Relaxed structures from a DFT study of CH3OH adsorbed on Ir(211) precovered with 1.6 hfac per nm²

They can include metastable forms and reference structures, such as a clean host or a free molecule. Learned potentials proposed many of the starting structures, and made any amorphous part.

A slab (C16F18H7Ir120O7), relaxed in rev-vdW-DF2 with the first 60 atoms held:
168
Lattice="13.643 0 0 -2.7286 13.3674 0 0 0 27.5" pbc="T T F"
Ir 6.822 0 6
Ir -0.273 1.337 6
Ir 6.276 2.674 6
Ir -0.819 4.01 6
Ir 5.73 5.347 6
Ir -1.364 6.684 6
Ir 5.184 8.02 6
Ir -1.91 9.357 6
Ir 4.639 10.694 6
Ir -2.456 12.031 6
Ir 2.183 0.446 6.788
Ir 8.732 1.782 6.788
Ir 1.637 3.119 6.788
Ir 8.186 4.456 6.788
Ir 1.091 5.792 6.788
Ir 7.64 7.129 6.788
Ir 0.546 8.466 6.788
Ir 7.094 9.803 6.788
Ir 0 11.139 6.788
Ir 6.549 12.476 6.788
Ir 11.187 0.891 7.575
Ir 4.093 2.228 7.575
Ir 10.642 3.565 7.575
Ir 3.547 4.901 7.575
Ir 10.096 6.238 7.575
Ir 3.002 7.575 7.575
Ir 9.55 8.912 7.575
Ir 2.456 10.248 7.575
Ir 9.004 11.585 7.575
Ir 1.91 12.922 7.575
Ir 0 0 8.363
Ir 6.549 1.337 8.363
Ir -0.546 2.674 8.363
Ir 6.003 4.01 8.363
Ir -1.091 5.347 8.363
Ir 5.457 6.684 8.363
Ir -1.637 8.02 8.363
Ir 4.912 9.357 8.363
Ir -2.183 10.694 8.363
Ir 4.366 12.031 8.363
Ir 9.004 0.446 9.151
Ir 1.91 1.782 9.151
Ir 8.459 3.119 9.151
Ir 1.364 4.456 9.151
Ir 7.913 5.792 9.151
Ir 0.819 7.129 9.151
Ir 7.367 8.466 9.151
Ir 0.273 9.803 9.151
Ir 6.822 11.139 9.151
Ir -0.273 12.476 9.151
Ir 4.366 0.891 9.938
Ir 10.914 2.228 9.938
Ir 3.82 3.565 9.938
Ir 10.369 4.901 9.938
Ir 3.274 6.238 9.938
Ir 9.823 7.575 9.938
Ir 2.729 8.912 9.938
Ir 9.277 10.248 9.938
Ir 2.183 11.585 9.938
Ir 8.732 12.922 9.938
Ir 13.347 1.328 10.719
Ir 6.25 2.665 10.713
Ir 12.801 4.004 10.71
Ir 5.694 5.342 10.713
Ir 12.248 6.683 10.716
Ir 5.158 8.015 10.719
Ir 11.702 9.353 10.72
Ir 4.608 10.687 10.719
Ir 11.155 12.023 10.72
Ir 4.064 13.359 10.717
Ir 8.711 1.772 11.448
Ir 1.62 3.114 11.445
Ir 2.159 0.435 11.453
Ir 8.15 4.445 11.453
Ir 1.062 5.787 11.463
Ir 7.606 7.118 11.463
Ir 0.521 8.467 11.46
Ir 7.067 9.797 11.461
Ir -0.03 11.134 11.456
Ir 6.516 12.473 11.457
Ir 11.194 0.904 12.304
Ir 4.099 2.229 12.265
Ir 10.649 3.565 12.257
Ir 3.561 4.9 12.32
Ir 10.106 6.226 12.307
Ir 3.006 7.591 12.288
Ir 9.555 8.894 12.293
Ir 2.455 10.252 12.338
Ir 9.004 11.616 12.302
Ir 1.915 12.916 12.302
Ir 0.013 0.01 13.142
Ir 6.563 1.339 13.122
Ir -0.531 2.689 13.112
Ir 6.01 4.018 13.116
Ir -1.082 5.345 13.106
Ir 5.455 6.679 13.126
Ir -1.625 8.02 13.142
Ir 4.923 9.36 13.114
Ir 11.45 10.689 13.142
Ir 4.367 12.029 13.125
Ir 8.963 0.424 13.765
Ir 1.863 1.784 13.755
Ir 8.417 3.109 13.754
Ir 1.381 4.451 13.774
Ir 7.907 5.786 13.78
Ir 0.781 7.12 13.762
Ir 7.347 8.457 13.786
Ir 0.23 9.803 13.78
Ir 6.801 11.136 13.777
Ir -0.323 12.446 13.766
Ir 10.273 4.857 14.536
Ir 9.173 10.227 14.503
Ir 4.289 0.884 14.551
Ir 10.858 2.228 14.568
Ir 3.735 3.525 14.567
Ir 3.221 6.225 14.555
Ir 9.757 7.585 14.556
Ir 2.667 8.899 14.618
Ir 2.109 11.579 14.553
Ir 8.668 12.9 14.557
C 4.772 1.785 16.398
O 4.366 3.075 16.421
C 11.336 3.18 16.407
O 10.859 4.462 16.434
O 5.591 7.902 16.43
F -0.082 4.043 16.544
O 2.981 6.615 16.492
C 3.732 0.725 16.593
C 10.369 2.066 16.616
C 2.547 7.892 16.566
C 3.451 9.029 16.618
O 1.874 11.832 16.602
O 8.496 13.16 16.615
F 7.003 2.588 16.669
O 10.161 7.365 16.673
C 4.916 8.865 16.742
F 6.708 0.424 16.81
H 10.623 6.514 16.847
F 5.308 11.246 16.776
H 2.776 1.16 16.917
F -0.336 1.889 16.863
H 9.39 2.436 16.949
F 0.305 7.109 16.865
H 11.751 8.732 16.912
C 12.729 3.104 17.035
C 6.141 1.624 17.065
H 3.051 9.92 17.11
C 10.708 0.771 17.206
C 1.265 12.785 17.161
C 1.233 7.977 17.347
F 0.681 9.214 17.327
C 10.806 8.454 17.395
H 10.102 9.295 17.371
F 6.946 9.96 17.443
C 5.611 10.09 17.421
F -0.583 11.886 18.327
F 6.012 1.731 18.413
F 12.635 3.317 18.374
H 10.973 8.13 18.431
C 0.646 12.439 18.525
F 1.444 7.651 18.644
F 9 0.067 18.683
C 10.285 0.503 18.664
F 5.176 10.211 18.701
F 1.399 11.556 19.2
F 8.329 12.938 19.24
F 3.211 0.172 19.286
F 10.347 1.633 19.4

A slab (C16F18H7Ir120O7), relaxed in rev-vdW-DF2 with the first 60 atoms held:
168
Lattice="13.643 0 0 -2.7286 13.3674 0 0 0 27.5" pbc="T T F"
Ir 6.822 0 6
Ir -0.273 1.337 6
Ir 6.276 2.674 6
Ir -0.819 4.01 6
Ir 5.73 5.347 6
Ir -1.364 6.684 6
Ir 5.184 8.02 6
Ir -1.91 9.357 6
Ir 4.639 10.694 6
Ir -2.456 12.031 6
Ir 2.183 0.446 6.788
Ir 8.732 1.782 6.788
Ir 1.637 3.119 6.788
Ir 8.186 4.456 6.788
Ir 1.091 5.792 6.788
Ir 7.64 7.129 6.788
Ir 0.546 8.466 6.788
Ir 7.094 9.803 6.788
Ir 0 11.139 6.788
Ir 6.549 12.476 6.788
Ir 11.187 0.891 7.575
Ir 4.093 2.228 7.575
Ir 10.642 3.565 7.575
Ir 3.547 4.901 7.575
Ir 10.096 6.238 7.575
Ir 3.002 7.575 7.575
Ir 9.55 8.912 7.575
Ir 2.456 10.248 7.575
Ir 9.004 11.585 7.575
Ir 1.91 12.922 7.575
Ir 0 0 8.363
Ir 6.549 1.337 8.363
Ir -0.546 2.674 8.363
Ir 6.003 4.01 8.363
Ir -1.091 5.347 8.363
Ir 5.457 6.684 8.363
Ir -1.637 8.02 8.363
Ir 4.912 9.357 8.363
Ir -2.183 10.694 8.363
Ir 4.366 12.031 8.363
Ir 9.004 0.446 9.151
Ir 1.91 1.782 9.151
Ir 8.459 3.119 9.151
Ir 1.364 4.456 9.151
Ir 7.913 5.792 9.151
Ir 0.819 7.129 9.151
Ir 7.367 8.466 9.151
Ir 0.273 9.803 9.151
Ir 6.822 11.139 9.151
Ir -0.273 12.476 9.151
Ir 4.366 0.891 9.938
Ir 10.914 2.228 9.938
Ir 3.82 3.565 9.938
Ir 10.369 4.901 9.938
Ir 3.274 6.238 9.938
Ir 9.823 7.575 9.938
Ir 2.729 8.912 9.938
Ir 9.277 10.248 9.938
Ir 2.183 11.585 9.938
Ir 8.732 12.922 9.938
Ir 6.796 0 10.718
Ir 13.34 1.329 10.716
Ir 6.241 2.667 10.721
Ir 12.792 4.005 10.718
Ir 5.701 5.338 10.718
Ir 12.257 6.675 10.714
Ir 5.158 8.011 10.712
Ir 11.708 9.351 10.714
Ir 4.602 10.689 10.711
Ir 11.156 12.031 10.717
Ir 7.619 7.121 11.449
Ir 0.528 8.464 11.447
Ir 2.161 0.447 11.456
Ir 8.7 1.781 11.457
Ir 1.605 3.115 11.456
Ir 8.152 4.45 11.458
Ir 1.069 5.785 11.454
Ir 7.055 9.792 11.453
Ir -0.03 11.133 11.458
Ir 6.521 12.466 11.459
Ir 11.183 0.919 12.287
Ir 4.084 2.234 12.34
Ir 10.636 3.582 12.319
Ir 3.554 4.899 12.306
Ir 10.103 6.239 12.29
Ir 3.005 7.575 12.266
Ir 9.558 8.905 12.261
Ir 2.471 10.258 12.335
Ir 9.021 11.564 12.293
Ir 1.92 12.933 12.283
Ir 6.546 1.334 13.129
Ir 13.087 2.671 13.123
Ir 6.006 4.004 13.133
Ir -1.071 5.36 13.145
Ir 5.473 6.692 13.118
Ir -1.629 8.027 13.105
Ir 4.914 9.364 13.113
Ir -2.176 10.69 13.114
Ir 4.375 12.031 13.091
Ir -2.724 13.366 13.146
Ir -0.316 12.463 13.739
Ir 8.982 0.44 13.771
Ir 1.849 1.794 13.774
Ir 8.426 3.11 13.782
Ir 1.318 4.429 13.771
Ir 7.865 5.77 13.761
Ir 0.772 7.134 13.758
Ir 7.329 8.469 13.759
Ir 0.298 9.798 13.771
Ir 6.834 11.127 13.784
Ir 10.85 2.191 14.549
Ir 10.306 4.904 14.524
Ir 8.633 12.906 14.5
Ir 4.239 0.881 14.612
Ir 3.752 3.557 14.56
Ir 3.212 6.232 14.559
Ir 9.755 7.562 14.552
Ir 2.645 8.868 14.567
Ir 9.2 10.236 14.579
Ir 2.13 11.562 14.623
O 3.745 12.263 16.042
C 3.729 7.159 16.388
O 3.292 8.441 16.417
C 10.307 8.441 16.369
O 9.903 9.73 16.405
O 1.133 11.907 16.366
C 1.048 13.246 16.489
C 4.992 0.699 16.62
O 3.637 3.837 16.62
O 10.106 5.102 16.589
C 2.721 6.077 16.611
C 9.26 7.379 16.619
F 5.944 8.022 16.6
F -1.088 9.214 16.624
C 3.516 13.349 16.62
O 11.008 2.44 16.696
H 12.98 3.188 16.79
F 5.714 5.853 16.786
F -1.414 7.056 16.792
H 10.597 3.308 16.924
F -1.288 12.969 16.852
H 12.768 1.418 17.019
H 1.763 6.486 16.963
C 5.115 7.044 17.028
H 8.332 7.835 16.983
C 11.682 8.276 17.029
H 4.942 1.634 17.184
F 7.534 1.889 17.236
C 3.057 4.791 17.199
C 9.5 6.067 17.164
F 5.829 13.323 17.247
C 2.537 0.244 17.312
F 2.265 1.569 17.311
C 12.359 2.408 17.25
C 7.389 0.563 17.481
H 12.287 2.551 18.337
F 8.074 4.641 18.421
F 5.013 7.172 18.376
F 11.552 8.396 18.378
C 8.931 5.682 18.536
F 1.288 4.057 18.586
C 2.577 4.505 18.633
F -0.011 13.238 18.603
F 7.084 0.418 18.793
F 8.282 6.702 19.123
F 3.325 3.571 19.236
F 9.94 5.29 19.354
F 2.587 5.622 19.385

A slab (C16F18H7Ir120O7), relaxed in rev-vdW-DF2 with the first 60 atoms held:
168
Lattice="13.643 0 0 -2.7286 13.3674 0 0 0 27.5" pbc="T T F"
Ir 6.822 0 6
Ir -0.273 1.337 6
Ir 6.276 2.674 6
Ir -0.819 4.01 6
Ir 5.73 5.347 6
Ir -1.364 6.684 6
Ir 5.184 8.02 6
Ir -1.91 9.357 6
Ir 4.639 10.694 6
Ir -2.456 12.031 6
Ir 2.183 0.446 6.788
Ir 8.732 1.782 6.788
Ir 1.637 3.119 6.788
Ir 8.186 4.456 6.788
Ir 1.091 5.792 6.788
Ir 7.64 7.129 6.788
Ir 0.546 8.466 6.788
Ir 7.094 9.803 6.788
Ir 0 11.139 6.788
Ir 6.549 12.476 6.788
Ir 11.187 0.891 7.575
Ir 4.093 2.228 7.575
Ir 10.642 3.565 7.575
Ir 3.547 4.901 7.575
Ir 10.096 6.238 7.575
Ir 3.002 7.575 7.575
Ir 9.55 8.912 7.575
Ir 2.456 10.248 7.575
Ir 9.004 11.585 7.575
Ir 1.91 12.922 7.575
Ir 0 0 8.363
Ir 6.549 1.337 8.363
Ir -0.546 2.674 8.363
Ir 6.003 4.01 8.363
Ir -1.091 5.347 8.363
Ir 5.457 6.684 8.363
Ir -1.637 8.02 8.363
Ir 4.912 9.357 8.363
Ir -2.183 10.694 8.363
Ir 4.366 12.031 8.363
Ir 9.004 0.446 9.151
Ir 1.91 1.782 9.151
Ir 8.459 3.119 9.151
Ir 1.364 4.456 9.151
Ir 7.913 5.792 9.151
Ir 0.819 7.129 9.151
Ir 7.367 8.466 9.151
Ir 0.273 9.803 9.151
Ir 6.822 11.139 9.151
Ir -0.273 12.476 9.151
Ir 4.366 0.891 9.938
Ir 10.914 2.228 9.938
Ir 3.82 3.565 9.938
Ir 10.369 4.901 9.938
Ir 3.274 6.238 9.938
Ir 9.823 7.575 9.938
Ir 2.729 8.912 9.938
Ir 9.277 10.248 9.938
Ir 2.183 11.585 9.938
Ir 8.732 12.922 9.938
Ir 13.34 1.327 10.718
Ir 6.244 2.666 10.719
Ir 12.793 4.004 10.718
Ir 5.701 5.339 10.716
Ir 12.256 6.675 10.716
Ir 5.158 8.013 10.714
Ir 11.708 9.352 10.712
Ir 4.603 10.69 10.714
Ir 11.156 12.031 10.717
Ir 4.067 13.364 10.72
Ir 7.62 7.122 11.449
Ir 0.527 8.461 11.445
Ir 2.161 0.446 11.457
Ir 8.701 1.779 11.461
Ir 1.606 3.114 11.458
Ir 8.153 4.452 11.457
Ir 1.069 5.783 11.452
Ir 7.058 9.792 11.455
Ir -0.032 11.134 11.463
Ir 6.516 12.466 11.465
Ir 11.182 0.914 12.289
Ir 4.088 2.234 12.336
Ir 10.641 3.581 12.32
Ir 3.554 4.898 12.304
Ir 10.102 6.24 12.294
Ir 3.005 7.579 12.265
Ir 9.56 8.906 12.264
Ir 2.471 10.251 12.322
Ir 9.018 11.565 12.296
Ir 1.915 12.938 12.289
Ir 6.553 1.34 13.12
Ir 13.094 2.668 13.121
Ir 6.008 4.007 13.126
Ir -1.072 5.359 13.142
Ir 5.473 6.691 13.12
Ir -1.624 8.034 13.111
Ir 4.915 9.364 13.114
Ir -2.181 10.691 13.11
Ir 4.368 12.031 13.124
Ir 0.009 -0.001 13.155
Ir 8.98 0.441 13.785
Ir 1.864 1.784 13.779
Ir 8.431 3.112 13.778
Ir 1.317 4.431 13.768
Ir 7.865 5.772 13.762
Ir 0.773 7.13 13.755
Ir 7.332 8.466 13.76
Ir 0.289 9.798 13.773
Ir 6.829 11.128 13.786
Ir -0.317 12.467 13.76
Ir 10.857 2.193 14.547
Ir 10.303 4.903 14.527
Ir 8.633 12.903 14.503
Ir 4.29 0.88 14.615
Ir 3.746 3.562 14.553
Ir 3.205 6.235 14.556
Ir 9.763 7.56 14.562
Ir 2.641 8.876 14.565
Ir 9.196 10.233 14.581
Ir 2.127 11.576 14.558
C 3.705 7.158 16.392
O 3.28 8.442 16.418
C 10.314 8.457 16.382
O 9.883 9.74 16.414
F -1.08 9.255 16.545
O 1.83 11.963 16.489
O 4.447 13.276 16.487
C 5.018 1.01 16.632
O 3.561 3.822 16.604
O 10.144 5.092 16.591
C 2.688 6.08 16.605
C 9.304 7.369 16.628
F 5.935 7.983 16.612
C 1.392 13.238 16.56
O 11.136 2.425 16.676
H -0.647 3.419 16.697
C 6.48 0.861 16.786
H 13.026 1.627 16.843
F 6.876 3.243 16.787
F 5.655 5.817 16.775
F -1.39 7.102 16.812
F -0.861 12.469 16.804
H 1.731 6.498 16.947
H 10.638 3.224 16.966
C 5.088 7.018 17.032
H 8.36 7.788 17.003
C 11.705 8.331 17.013
H 4.602 1.897 17.117
C 12.51 2.543 17.15
C 2.999 4.786 17.187
C 9.606 6.068 17.197
F 2.245 1.203 17.284
C 0.056 13.325 17.31
C 7.14 2.1 17.474
F 8.472 1.97 17.565
H 12.487 2.625 18.244
F 4.987 7.135 18.381
F 11.614 8.509 18.355
F 1.238 4 18.558
C 2.514 4.485 18.614
C 9.148 5.766 18.634
F 0.243 12.995 18.61
F 6.644 2.256 18.727
F 7.813 5.541 18.655
F 9.765 4.668 19.119
F 3.281 3.565 19.215
F 2.49 5.597 19.372
F 9.407 6.8 19.454

A slab (C16F18H7Ir120O7), relaxed in rev-vdW-DF2 with the first 60 atoms held:
168
Lattice="13.643 0 0 -2.7286 13.3674 0 0 0 27.5" pbc="T T F"
Ir 6.822 0 6
Ir -0.273 1.337 6
Ir 6.276 2.674 6
Ir -0.819 4.01 6
Ir 5.73 5.347 6
Ir -1.364 6.684 6
Ir 5.184 8.02 6
Ir -1.91 9.357 6
Ir 4.639 10.694 6
Ir -2.456 12.031 6
Ir 2.183 0.446 6.788
Ir 8.732 1.782 6.788
Ir 1.637 3.119 6.788
Ir 8.186 4.456 6.788
Ir 1.091 5.792 6.788
Ir 7.64 7.129 6.788
Ir 0.546 8.466 6.788
Ir 7.094 9.803 6.788
Ir 0 11.139 6.788
Ir 6.549 12.476 6.788
Ir 11.187 0.891 7.575
Ir 4.093 2.228 7.575
Ir 10.642 3.565 7.575
Ir 3.547 4.901 7.575
Ir 10.096 6.238 7.575
Ir 3.002 7.575 7.575
Ir 9.55 8.912 7.575
Ir 2.456 10.248 7.575
Ir 9.004 11.585 7.575
Ir 1.91 12.922 7.575
Ir 0 0 8.363
Ir 6.549 1.337 8.363
Ir -0.546 2.674 8.363
Ir 6.003 4.01 8.363
Ir -1.091 5.347 8.363
Ir 5.457 6.684 8.363
Ir -1.637 8.02 8.363
Ir 4.912 9.357 8.363
Ir -2.183 10.694 8.363
Ir 4.366 12.031 8.363
Ir 9.004 0.446 9.151
Ir 1.91 1.782 9.151
Ir 8.459 3.119 9.151
Ir 1.364 4.456 9.151
Ir 7.913 5.792 9.151
Ir 0.819 7.129 9.151
Ir 7.367 8.466 9.151
Ir 0.273 9.803 9.151
Ir 6.822 11.139 9.151
Ir -0.273 12.476 9.151
Ir 4.366 0.891 9.938
Ir 10.914 2.228 9.938
Ir 3.82 3.565 9.938
Ir 10.369 4.901 9.938
Ir 3.274 6.238 9.938
Ir 9.823 7.575 9.938
Ir 2.729 8.912 9.938
Ir 9.277 10.248 9.938
Ir 2.183 11.585 9.938
Ir 8.732 12.922 9.938
Ir 13.345 1.329 10.717
Ir 6.252 2.66 10.713
Ir 12.798 4.003 10.716
Ir 5.707 5.343 10.713
Ir 12.245 6.682 10.72
Ir 5.155 8.018 10.719
Ir 11.707 9.349 10.72
Ir 4.612 10.685 10.714
Ir 11.155 12.026 10.712
Ir 4.062 13.357 10.723
Ir 8.707 1.772 11.448
Ir 1.617 3.112 11.449
Ir 8.164 4.454 11.444
Ir 2.154 0.44 11.457
Ir 1.052 5.782 11.454
Ir 7.609 7.129 11.484
Ir 0.524 8.457 11.455
Ir 7.067 9.784 11.484
Ir -0.04 11.133 11.464
Ir 6.523 12.469 11.453
Ir 11.197 0.897 12.297
Ir 4.1 2.225 12.297
Ir 10.642 3.572 12.268
Ir 3.554 4.897 12.262
Ir 10.111 6.251 12.332
Ir 3.016 7.553 12.291
Ir 9.548 8.918 12.283
Ir 2.454 10.272 12.286
Ir 9.005 11.607 12.317
Ir 1.906 12.936 12.328
Ir 0.005 -0.001 13.13
Ir 6.562 1.337 13.144
Ir -0.532 2.683 13.126
Ir 6.003 4.005 13.105
Ir -1.094 5.356 13.116
Ir 5.46 6.675 13.107
Ir -1.615 8.027 13.125
Ir 4.907 9.36 13.125
Ir -2.18 10.7 13.118
Ir 4.375 12.021 13.133
Ir 8.957 0.417 13.758
Ir 1.86 1.762 13.76
Ir 8.405 3.113 13.751
Ir 1.324 4.461 13.759
Ir 7.906 5.739 13.763
Ir 0.825 7.117 13.787
Ir 7.332 8.46 13.839
Ir 0.253 9.797 13.775
Ir 6.812 11.143 13.776
Ir -0.302 12.468 13.782
Ir 4.287 0.888 14.547
Ir 3.747 3.556 14.548
Ir 2.628 8.889 14.499
Ir 9.23 10.258 14.545
Ir 2.135 11.545 14.542
Ir 8.665 12.925 14.55
Ir 10.835 2.218 14.555
Ir 10.275 4.851 14.565
Ir 3.199 6.233 14.58
Ir 9.764 7.553 14.602
O 6.871 8.311 15.959
C 11.261 3.106 16.425
C 4.283 4.43 16.377
O 3.913 5.733 16.404
O 10.825 4.391 16.453
C 10.05 8.584 16.465
O 9.669 9.882 16.454
O 4.007 1.105 16.587
C 10.24 2.027 16.585
C 3.212 3.4 16.6
F 6.56 5.129 16.606
C 9.055 7.487 16.599
O 8.372 13.122 16.595
F -0.158 3.927 16.679
F -1.319 9.239 16.743
O 2.364 11.661 16.704
F 6.158 2.994 16.843
C 7.655 7.845 16.803
F 13.2 1.768 16.898
H 9.266 2.442 16.879
H 2.28 3.867 16.938
H 3.174 11.169 16.939
C 5.646 4.229 17.044
C 10.483 0.705 17.14
C 3.43 2.078 17.149
C 12.624 2.975 17.104
F 11.843 7.141 17.143
H 9.398 6.647 17.215
C 11.372 8.401 17.216
H 0.39 11.809 17.247
H 1.075 10.158 17.436
C 1.264 11.232 17.564
F 8.475 0.063 18.201
C 7.094 7.758 18.244
F 5.759 7.67 18.262
F 12.487 3.13 18.447
F 5.529 4.402 18.386
C 9.784 0.355 18.465
F 2.031 0.669 18.465
C 2.873 1.727 18.54
F 11.198 8.697 18.532
H 1.525 11.475 18.602
F 7.61 6.709 18.913
F 7.46 8.893 18.892
F 2.202 2.756 19.091
F 7.606 12.662 19.064
F 9.8 1.399 19.32
F 3.887 1.387 19.37
